Relaxed structures from a DFT study of interstitial Al at the Frank partial of vacancy type in Si (Fd-3m)

They can include metastable forms and reference structures, such as a clean host or a free molecule. Learned potentials proposed many of the starting structures, and made any amorphous part.

The defect in the dipole's cell (AlSi616, net moment 1 μB), relaxed in r2SCAN:
617
Lattice="21.269 -20.057 -2.2998 19.0102 20.057 1.6686 0 0 15.3992" pbc="T T T"
Si 31.862 -7.106 -0.551
Si 34.04 -6.104 -0.576
Si 34.061 -3.72 -0.593
Si 36.275 -2.807 -0.618
Si 29.609 -3.405 -0.535
Si 22.979 -13.397 -0.361
Si 23.011 -11.048 -0.365
Si 29.709 -10.627 -0.445
Si 25.24 -10.191 -0.393
Si 25.271 -7.839 -0.391
Si 20.736 -7.297 -0.357
Si 27.461 -6.871 -0.428
Si 20.737 -4.989 -0.353
Si 27.487 -4.516 -0.398
Si 22.939 -4.213 -0.362
Si 18.613 -1.135 -0.372
Si 18.411 -17.282 -0.34
Si 20.688 -16.53 -0.347
Si 20.722 -14.18 -0.34
Si 16.169 -13.317 -0.301
Si 16.189 -10.952 -0.293
Si 18.472 -10.339 -0.328
Si 18.495 -8.019 -0.337
Si 14.019 -6.865 -0.292
Si 14.04 -4.533 -0.329
Si 16.348 -4.164 -0.346
Si 22.784 -1.928 -0.299
Si 11.751 -9.686 -0.189
Si 11.728 -7.303 -0.161
Si 24.9 -1.107 -0.237
Si 7.347 -6.03 -0.081
Si 24.918 1.164 -0.136
Si 7.384 -3.619 -0.042
Si 9.657 -2.877 -0.047
Si 2.806 -0.379 0.042
Si 27.216 1.39 0.047
Si 7.307 0.439 0.131
Si 9.545 -0.348 0.244
Si 30.753 0.291 1.07
Si 32.981 -0.463 1.213
Si 32.917 -2.915 1.316
Si 13.189 -1.362 1.273
Si 39.689 -0.383 1.305
Si 37.44 0.388 1.282
Si 30.744 -6.418 1.405
Si 30.775 -4.02 1.38
Si 15.468 -1.14 1.427
Si 30.593 2.93 1.352
Si 32.866 3.657 1.367
Si 32.903 6.086 1.409
Si 26.358 -13.273 1.539
Si 26.387 -10.901 1.528
Si 28.573 -9.917 1.49
Si 28.611 -7.535 1.488
Si 24.118 -7.149 1.539
Si 26.311 -3.877 1.536
Si 15.451 1.124 1.522
Si 21.84 -17.291 1.577
Si 24.102 -16.495 1.569
Si 17.3 -14.126 1.616
Si 24.126 -14.134 1.562
Si 19.579 -13.427 1.59
Si 19.611 -11.087 1.592
Si 21.866 -10.322 1.565
Si 15.099 -10.088 1.64
Si 21.891 -7.989 1.564
Si 15.103 -7.743 1.626
Si 17.394 -7.24 1.591
Si 17.421 -4.942 1.579
Si 24.121 -4.819 1.557
Si 19.641 -4.227 1.573
Si 12.966 -3.646 1.594
Si 19.626 -1.921 1.561
Si 21.77 -1.15 1.621
Si 17.561 1.944 1.597
Si 26.234 4.586 1.625
Si 26.25 6.927 1.604
Si 28.515 7.471 1.551
Si 28.496 9.829 1.553
Si 21.792 10.364 1.647
Si 24.069 10.997 1.612
Si 24.084 13.357 1.623
Si 12.824 -10.633 1.714
Si 26.098 -1.577 1.696
Si 21.738 1.152 1.666
Si 17.363 4.22 1.674
Si 23.938 4.195 1.654
Si 12.774 4.402 1.737
Si 19.559 5.004 1.663
Si 19.544 7.311 1.671
Si 14.989 7.789 1.711
Si 21.779 8.046 1.651
Si 15.02 10.147 1.715
Si 17.244 11.034 1.683
Si 17.273 13.386 1.682
Si 19.525 14.186 1.66
Si 19.554 16.536 1.668
Si 21.825 17.297 1.659
Si 8.399 -6.956 1.836
Si 10.651 -6.351 1.789
Si 10.661 -3.936 1.836
Si 23.885 1.918 1.765
Si 12.8 6.777 1.752
Si 10.565 10.555 1.769
Si 3.966 -3.54 1.908
Si 6.236 -2.787 1.897
Si 3.98 2.798 1.944
Si 10.69 3.134 1.931
Si 6.219 3.651 1.935
Si 6.229 6.041 1.91
Si 8.412 7.031 1.878
Si 6.185 -0.38 2.029
Si 27.711 0.129 2.032
Si 3.945 0.408 1.98
Si 10.57 0.674 2.227
Si 29.734 -0.705 2.953
Si 12.617 -0.116 3.141
Si 34.05 -3.68 3.248
Si 29.597 -3.185 3.241
Si 36.278 -2.802 3.233
Si 36.314 -0.405 3.201
Si 34.081 0.391 3.156
Si 31.879 -7.122 3.32
Si 34.04 -6.08 3.269
Si 34.008 2.811 3.275
Si 36.278 3.564 3.264
Si 29.609 3.986 3.338
Si 29.712 -10.629 3.408
Si 27.474 -6.821 3.417
Si 27.509 -4.442 3.434
Si 16.465 -1.9 3.372
Si 14.244 1.577 3.443
Si 29.606 6.42 3.395
Si 31.853 7.032 3.353
Si 18.416 -17.282 3.517
Si 20.691 -16.528 3.506
Si 20.724 -14.178 3.511
Si 22.982 -13.391 3.49
Si 16.167 -13.322 3.55
Si 23.016 -11.04 3.485
Si 18.469 -10.343 3.521
Si 25.246 -10.174 3.456
Si 18.49 -8.024 3.513
Si 25.282 -7.815 3.456
Si 20.73 -7.302 3.492
Si 20.727 -4.995 3.497
Si 14.036 -4.54 3.519
Si 16.343 -4.168 3.503
Si 22.927 -4.221 3.488
Si 18.609 -1.139 3.475
Si 18.57 1.161 3.524
Si 25.162 7.789 3.533
Si 25.16 10.136 3.528
Si 27.424 10.726 3.484
Si 16.186 -10.958 3.557
Si 14.014 -6.873 3.556
Si 22.768 -1.94 3.552
Si 24.878 -1.12 3.612
Si 20.714 1.934 3.583
Si 27.308 3.685 3.55
Si 13.978 3.855 3.635
Si 20.651 4.24 3.584
Si 16.164 4.808 3.608
Si 22.863 4.966 3.579
Si 16.158 7.134 3.627
Si 22.879 7.266 3.573
Si 18.379 7.991 3.6
Si 18.396 10.323 3.602
Si 20.645 11.103 3.575
Si 13.912 13.227 3.645
Si 20.673 13.442 3.58
Si 16.13 14.123 3.612
Si 22.945 14.157 3.552
Si 16.151 16.488 3.607
Si 18.404 17.296 3.597
Si 11.749 -9.701 3.656
Si 11.723 -7.312 3.686
Si 24.856 1.147 3.723
Si 11.665 7.464 3.691
Si 11.703 9.849 3.689
Si 13.882 10.854 3.65
Si 7.342 -6.013 3.765
Si 7.382 -3.608 3.806
Si 9.658 -2.874 3.802
Si 9.555 6.303 3.801
Si 2.806 -0.379 3.894
Si 0.556 0.39 3.871
Si 27.132 1.39 3.885
Si 7.358 2.87 3.863
Si 9.544 3.878 3.85
Si 7.307 0.439 3.981
Si 9.545 -0.347 4.093
Si 30.729 0.343 4.942
Si 13.193 -1.362 5.122
Si 32.962 -0.443 5.052
Si 37.442 0.389 5.14
Si 30.723 -6.358 5.222
Si 30.734 -3.922 5.175
Si 32.908 -2.887 5.164
Si 39.69 -0.383 5.159
Si 30.598 2.907 5.23
Si 32.867 3.65 5.22
Si 28.571 -9.904 5.334
Si 28.611 -7.516 5.328
Si 15.473 -1.14 5.279
Si 32.902 6.076 5.261
Si 28.54 7.374 5.342
Si 21.841 -17.29 5.43
Si 24.102 -16.493 5.421
Si 24.127 -14.132 5.412
Si 19.578 -13.427 5.441
Si 26.358 -13.269 5.387
Si 19.61 -11.088 5.441
Si 26.387 -10.894 5.375
Si 21.865 -10.322 5.414
Si 21.89 -7.989 5.412
Si 17.392 -7.241 5.44
Si 24.118 -7.147 5.387
Si 17.417 -4.943 5.429
Si 24.122 -4.819 5.401
Si 19.636 -4.228 5.423
Si 26.312 -3.872 5.379
Si 12.968 -3.645 5.442
Si 19.616 -1.923 5.41
Si 15.455 1.124 5.373
Si 17.566 1.942 5.449
Si 26.253 6.921 5.449
Si 28.508 9.767 5.371
Si 24.062 11.009 5.45
Si 17.298 -14.127 5.468
Si 15.098 -10.088 5.489
Si 15.101 -7.743 5.475
Si 26.077 -1.58 5.546
Si 21.758 -1.151 5.47
Si 21.715 1.15 5.524
Si 17.359 4.218 5.522
Si 23.943 4.188 5.501
Si 26.243 4.583 5.471
Si 19.553 5.004 5.51
Si 19.541 7.311 5.519
Si 21.773 8.047 5.497
Si 21.788 10.366 5.494
Si 17.246 11.033 5.534
Si 17.276 13.386 5.532
Si 24.082 13.367 5.466
Si 19.527 14.187 5.511
Si 19.555 16.537 5.519
Si 21.826 17.296 5.51
Si 12.823 -10.633 5.563
Si 10.653 -6.349 5.634
Si 23.856 1.915 5.628
Si 12.776 4.398 5.585
Si 12.803 6.771 5.6
Si 14.991 7.785 5.563
Si 15.024 10.142 5.567
Si 10.573 10.544 5.631
Si 8.401 -6.954 5.664
Si 10.662 -3.934 5.684
Si 6.237 -2.788 5.75
Si 8.413 7.029 5.73
Si 3.967 -3.543 5.759
Si 3.946 0.408 5.83
Si 3.979 2.798 5.795
Si 10.692 3.131 5.78
Si 6.219 3.651 5.786
Si 6.23 6.041 5.761
Si 6.186 -0.382 5.88
Si 27.697 0.12 5.85
Si 10.57 0.672 6.076
Si 29.713 -0.702 6.81
Si 12.617 -0.117 6.99
Si 34.057 0.391 7.011
Si 31.872 -7.111 7.129
Si 34.036 -6.076 7.111
Si 34.042 -3.676 7.092
Si 29.59 -3.183 7.094
Si 36.272 -2.8 7.081
Si 36.298 -0.403 7.052
Si 34.001 2.811 7.134
Si 36.274 3.563 7.119
Si 29.711 -10.628 7.248
Si 16.471 -1.896 7.226
Si 29.607 3.986 7.209
Si 29.605 6.42 7.244
Si 31.852 7.032 7.201
Si 22.981 -13.391 7.339
Si 23.015 -11.04 7.334
Si 25.246 -10.173 7.304
Si 25.282 -7.814 7.303
Si 20.73 -7.302 7.341
Si 27.475 -6.82 7.263
Si 20.726 -4.995 7.344
Si 27.505 -4.443 7.277
Si 22.926 -4.222 7.333
Si 18.616 -1.135 7.331
Si 14.243 1.576 7.293
Si 27.425 10.729 7.292
Si 18.408 -17.281 7.372
Si 20.687 -16.528 7.359
Si 20.723 -14.178 7.361
Si 16.165 -13.32 7.401
Si 16.186 -10.954 7.407
Si 18.469 -10.342 7.37
Si 18.49 -8.023 7.362
Si 14.019 -6.863 7.404
Si 14.04 -4.532 7.369
Si 16.348 -4.163 7.355
Si 22.754 -1.941 7.4
Si 18.571 1.163 7.383
Si 20.714 1.938 7.446
Si 27.303 3.687 7.398
Si 20.646 4.244 7.429
Si 22.856 4.97 7.418
Si 22.877 7.272 7.415
Si 25.151 7.827 7.354
Si 25.154 10.163 7.36
Si 20.647 11.102 7.425
Si 20.674 13.441 7.43
Si 22.948 14.153 7.404
Si 18.405 17.297 7.448
Si 11.752 -9.683 7.502
Si 11.729 -7.3 7.534
Si 24.859 -1.119 7.461
Si 13.978 3.855 7.486
Si 16.166 4.805 7.46
Si 16.161 7.13 7.478
Si 11.671 7.452 7.54
Si 18.381 7.99 7.451
Si 11.715 9.831 7.538
Si 18.398 10.322 7.453
Si 13.883 10.86 7.496
Si 13.912 13.238 7.488
Si 16.133 14.125 7.462
Si 16.151 16.49 7.457
Si 7.348 -6.029 7.613
Si 24.852 1.149 7.577
Si 7.384 -3.619 7.655
Si 9.658 -2.877 7.652
Si 2.808 -0.38 7.744
Si 0.559 0.391 7.722
Si 27.132 1.381 7.704
Si 7.358 2.868 7.713
Si 9.545 3.874 7.699
Si 9.557 6.298 7.65
Si 7.307 0.438 7.831
Si 9.545 -0.349 7.942
Si 30.685 0.298 8.827
Si 32.938 -0.457 8.907
Si 30.75 -3.992 8.993
Si 32.902 -2.908 9.018
Si 13.191 -1.363 8.973
Si 39.688 -0.383 9.006
Si 37.439 0.389 8.986
Si 30.738 -6.401 9.051
Si 15.47 -1.139 9.13
Si 30.577 2.93 9.125
Si 32.854 3.655 9.076
Si 32.898 6.085 9.114
Si 28.519 7.472 9.141
Si 26.358 -13.272 9.235
Si 26.386 -10.9 9.222
Si 28.573 -9.915 9.178
Si 28.612 -7.533 9.169
Si 24.116 -7.151 9.235
Si 24.116 -4.822 9.247
Si 26.303 -3.883 9.222
Si 15.449 1.124 9.226
Si 28.498 9.831 9.195
Si 21.843 -17.291 9.277
Si 24.103 -16.495 9.269
Si 17.295 -14.124 9.319
Si 24.126 -14.134 9.26
Si 19.576 -13.427 9.29
Si 19.61 -11.087 9.29
Si 21.865 -10.323 9.263
Si 15.11 -10.066 9.337
Si 21.889 -7.99 9.26
Si 15.111 -7.726 9.324
Si 17.402 -7.229 9.29
Si 17.428 -4.933 9.28
Si 19.648 -4.219 9.275
Si 12.967 -3.646 9.293
Si 19.632 -1.914 9.268
Si 21.776 -1.141 9.33
Si 17.559 1.944 9.303
Si 23.932 4.206 9.342
Si 26.207 4.682 9.253
Si 26.239 6.998 9.265
Si 21.779 8.047 9.346
Si 21.792 10.366 9.344
Si 24.069 11.001 9.306
Si 24.084 13.359 9.32
Si 12.837 -10.603 9.411
Si 26.073 -1.588 9.378
Si 21.741 1.162 9.383
Si 17.362 4.22 9.375
Si 12.777 4.396 9.438
Si 19.558 5.005 9.362
Si 19.545 7.311 9.37
Si 14.992 7.784 9.41
Si 15.026 10.142 9.412
Si 17.247 11.033 9.383
Si 17.277 13.385 9.382
Si 19.529 14.186 9.361
Si 19.556 16.536 9.369
Si 21.827 17.295 9.36
Si 8.403 -6.962 9.523
Si 10.653 -6.35 9.486
Si 10.661 -3.936 9.535
Si 23.889 1.929 9.497
Si 12.805 6.768 9.453
Si 10.57 10.55 9.457
Si 3.968 -3.545 9.609
Si 6.239 -2.793 9.598
Si 3.981 2.797 9.644
Si 10.691 3.13 9.631
Si 6.22 3.651 9.634
Si 6.23 6.041 9.608
Si 8.413 7.03 9.574
Si 6.187 -0.385 9.73
Si 27.705 0.094 9.655
Si 3.948 0.407 9.68
Si 10.568 0.671 9.926
Si 29.651 -0.966 10.578
Si 12.614 -0.118 10.841
Si 34.057 -3.713 10.926
Si 29.552 -3.351 10.897
Si 36.273 -2.805 10.927
Si 36.298 -0.406 10.895
Si 34.054 0.382 10.851
Si 31.866 -7.112 10.987
Si 34.04 -6.1 10.953
Si 33.978 2.811 10.99
Si 36.259 3.563 10.975
Si 29.557 4.247 10.973
Si 29.582 6.593 11.039
Si 31.86 7.073 11.046
Si 29.709 -10.628 11.099
Si 27.457 -6.875 11.109
Si 27.469 -4.52 11.117
Si 16.469 -1.896 11.076
Si 14.239 1.576 11.145
Si 18.413 -17.286 11.214
Si 20.688 -16.531 11.204
Si 20.72 -14.182 11.21
Si 22.978 -13.398 11.188
Si 16.181 -13.283 11.25
Si 23.009 -11.049 11.183
Si 18.482 -10.324 11.22
Si 25.238 -10.192 11.153
Si 18.504 -8.007 11.212
Si 25.267 -7.841 11.152
Si 20.744 -7.287 11.191
Si 20.745 -4.979 11.197
Si 14.04 -4.533 11.22
Si 16.349 -4.163 11.204
Si 22.948 -4.203 11.189
Si 18.613 -1.134 11.181
Si 18.57 1.164 11.232
Si 27.268 3.858 11.158
Si 25.164 7.807 11.227
Si 25.16 10.147 11.225
Si 27.429 10.717 11.158
Si 16.201 -10.926 11.256
Si 14.019 -6.864 11.256
Si 22.797 -1.916 11.259
Si 24.916 -1.095 11.315
Si 20.713 1.94 11.293
Si 13.979 3.855 11.338
Si 20.653 4.246 11.284
Si 16.166 4.809 11.31
Si 22.865 4.976 11.273
Si 16.16 7.134 11.328
Si 22.881 7.275 11.268
Si 18.383 7.99 11.301
Si 18.399 10.322 11.303
Si 13.882 10.855 11.339
Si 20.649 11.101 11.276
Si 13.911 13.229 11.326
Si 20.675 13.44 11.281
Si 16.13 14.124 11.309
Si 22.949 14.151 11.255
Si 16.15 16.489 11.303
Si 18.404 17.296 11.296
Si 11.753 -9.685 11.357
Si 11.727 -7.301 11.387
Si 24.92 1.174 11.447
Si 27.188 1.55 11.379
Si 11.666 7.463 11.386
Si 11.705 9.847 11.38
Si 7.348 -6.03 11.466
Si 7.385 -3.619 11.507
Si 9.658 -2.878 11.502
Si 9.544 3.877 11.548
Si 9.556 6.302 11.498
Si 2.807 -0.381 11.593
Si 0.558 0.389 11.57
Si 7.358 2.869 11.562
Si 7.307 0.437 11.68
Si 9.544 -0.349 11.793
Si 30.725 -0.357 12.603
Si 33.033 -0.569 12.746
Al 29.298 1.548 12.699
Si 13.19 -1.363 12.823
Si 37.437 0.384 12.833
Si 30.725 -6.392 12.914
Si 30.735 -3.979 12.869
Si 32.949 -2.98 12.867
Si 39.687 -0.384 12.854
Si 32.864 3.721 12.926
Si 28.571 -9.918 13.033
Si 28.607 -7.537 13.027
Si 15.469 -1.14 12.98
Si 30.501 3.582 13.006
Si 32.92 6.13 12.96
Si 28.53 7.44 13.049
Si 21.842 -17.291 13.126
Si 24.103 -16.496 13.118
Si 24.125 -14.136 13.11
Si 19.576 -13.427 13.139
Si 26.357 -13.274 13.086
Si 19.611 -11.087 13.14
Si 26.385 -10.902 13.074
Si 21.866 -10.324 13.114
Si 21.891 -7.991 13.113
Si 17.402 -7.229 13.14
Si 24.119 -7.157 13.088
Si 17.428 -4.933 13.13
Si 24.127 -4.828 13.105
Si 19.648 -4.22 13.124
Si 26.328 -3.914 13.085
Si 12.967 -3.647 13.144
Si 19.631 -1.914 13.113
Si 15.449 1.123 13.075
Si 28.503 9.807 13.073
Si 17.296 -14.123 13.163
Si 15.11 -10.067 13.191
Si 15.111 -7.726 13.176
Si 26.092 -1.621 13.24
Si 21.775 -1.141 13.175
Si 21.746 1.159 13.221
Si 17.558 1.945 13.151
Si 17.363 4.221 13.225
Si 23.944 4.209 13.198
Si 26.239 4.614 13.158
Si 19.559 5.005 13.213
Si 26.252 6.947 13.151
Si 19.546 7.312 13.221
Si 21.78 8.047 13.199
Si 21.793 10.366 13.196
Si 17.245 11.033 13.233
Si 24.07 10.998 13.161
Si 17.274 13.386 13.231
Si 24.085 13.358 13.172
Si 19.527 14.185 13.21
Si 19.554 16.535 13.218
Si 21.826 17.294 13.21
Si 12.837 -10.605 13.265
Si 10.653 -6.351 13.338
Si 23.893 1.936 13.337
Si 12.775 4.402 13.286
Si 12.801 6.777 13.3
Si 14.99 7.789 13.26
Si 15.021 10.147 13.262
Si 10.567 10.551 13.312
Si 8.403 -6.963 13.377
Si 10.661 -3.936 13.386
Si 6.238 -2.793 13.449
Si 8.412 7.031 13.424
Si 3.967 -3.545 13.459
Si 3.947 0.407 13.529
Si 3.981 2.797 13.493
Si 10.69 3.133 13.48
Si 6.22 3.651 13.483
Si 6.23 6.041 13.458
Si 6.187 -0.384 13.58
Si 27.814 -0.132 13.808
Si 10.568 0.673 13.776
Si 29.776 -1.038 14.637
Si 36.3 -0.408 14.747
Si 12.613 -0.117 14.69
Si 34.058 0.377 14.696
Si 33.987 2.809 14.818
Si 36.265 3.563 14.808
Si 16.47 -1.897 14.924
Si 31.859 7.07 14.91
Si 14.238 1.578 14.994
Si 29.559 4.256 15.027
Si 29.578 6.599 15.022
Si 27.429 10.716 15.02
Si 18.574 1.164 15.076
Si 20.718 1.938 15.135
Si 27.303 3.712 15.091
Si 20.656 4.244 15.133
Si 22.868 4.973 15.127
Si 22.882 7.272 15.122
Si 25.165 7.799 15.085
Si 25.161 10.142 15.079
Si 20.648 11.101 15.127
Si 20.674 13.44 15.131
Si 22.949 14.151 15.106
Si 18.403 17.295 15.145
Si 13.977 3.858 15.186
Si 16.165 4.81 15.16
Si 16.159 7.135 15.177
Si 11.665 7.465 15.239
Si 18.382 7.991 15.151
Si 11.703 9.849 15.235
Si 18.397 10.323 15.153
Si 13.88 10.859 15.193
Si 13.907 13.233 15.184
Si 16.128 14.124 15.159
Si 16.148 16.488 15.153
Si 9.554 6.304 15.349
Si 0.557 0.389 15.418
Si 7.358 2.871 15.412
Si 9.544 3.879 15.399
